Relaxed crystal structures

KLi2Ba2F7 (I4/mmm), relaxed in r2SCAN+rVV10:
{"group": "I4/mmm", "cell": {"a": 3.897, "c": 22.697}, "sites": [["K", "2a", 0, 0, 0], ["Ba", "4e", 0, 0, 0.1735], ["Li", "4e", 0, 0, 0.4209], ["F", "2b", 0, 0, 0.5], ["F", "4e", 0, 0, 0.2923], ["F", "8g", 0, 0.5, 0.0999]]}

KNa2Mg2F7 (I4/mmm), relaxed in r2SCAN+rVV10:
{"group": "I4/mmm", "cell": {"a": 3.898, "c": 19.538}, "sites": [["K", "2a", 0, 0, 0], ["Na", "4e", 0, 0, 0.1872], ["Mg", "4e", 0, 0, 0.3969], ["F", "2b", 0, 0, 0.5], ["F", "4e", 0, 0, 0.2979], ["F", "8g", 0, 0.5, 0.1025]]}

Rb2KMg2F7 (I4/mmm), relaxed in r2SCAN+rVV10:
{"group": "I4/mmm", "cell": {"a": 4, "c": 21.611}, "sites": [["K", "2a", 0, 0, 0], ["Rb", "4e", 0, 0, 0.1859], ["Mg", "4e", 0, 0, 0.4085], ["F", "2b", 0, 0, 0.5], ["F", "4e", 0, 0, 0.3163], ["F", "8g", 0, 0.5, 0.0907]]}

Li7O2Cl3 (I4/mmm), relaxed in r2SCAN+rVV10:
{"group": "I4/mmm", "cell": {"a": 3.81, "c": 20.338}, "sites": [["Cl", "2a", 0, 0, 0], ["Cl", "4e", 0, 0, 0.1899], ["O", "4e", 0, 0, 0.4054], ["Li", "2b", 0, 0, 0.5], ["Li", "4e", 0, 0, 0.3125], ["Li", "8g", 0, 0.5, 0.095]]}

Li7O2F3 (I4/mmm), relaxed in r2SCAN+rVV10:
{"group": "I4/mmm", "cell": {"a": 3.615, "c": 17.681}, "sites": [["F", "2a", 0, 0, 0], ["F", "4e", 0, 0, 0.1926], ["O", "4e", 0, 0, 0.3968], ["Li", "2b", 0, 0, 0.5], ["Li", "4e", 0, 0, 0.2936], ["Li", "8g", 0, 0.5, 0.1021]]}

KSr2Mg2S2F5 (I4/mmm), relaxed in r2SCAN+rVV10:
{"group": "I4/mmm", "cell": {"a": 4.093, "c": 23.124}, "sites": [["K", "2a", 0, 0, 0], ["Sr", "4e", 0, 0, 0.1778], ["Mg", "4e", 0, 0, 0.4152], ["F", "2b", 0, 0, 0.5], ["S", "4e", 0, 0, 0.3072], ["F", "8g", 0, 0.5, 0.0835]]}

KSr2Mg2O2F5 (I4/mmm), relaxed in r2SCAN+rVV10:
{"group": "I4/mmm", "cell": {"a": 3.884, "c": 20.801}, "sites": [["K", "2a", 0, 0, 0], ["Sr", "4e", 0, 0, 0.1896], ["Mg", "4e", 0, 0, 0.4011], ["F", "2b", 0, 0, 0.5], ["O", "4e", 0, 0, 0.3043], ["F", "8g", 0, 0.5, 0.0949]]}

NaSr2Mg2O2F5 (I4/mmm), relaxed in r2SCAN+rVV10:
{"group": "I4/mmm", "cell": {"a": 3.85, "c": 20.525}, "sites": [["Na", "2a", 0, 0, 0], ["Sr", "4e", 0, 0, 0.1885], ["Mg", "4e", 0, 0, 0.4034], ["F", "2b", 0, 0, 0.5], ["O", "4e", 0, 0, 0.3051], ["F", "8g", 0, 0.5, 0.0912]]}
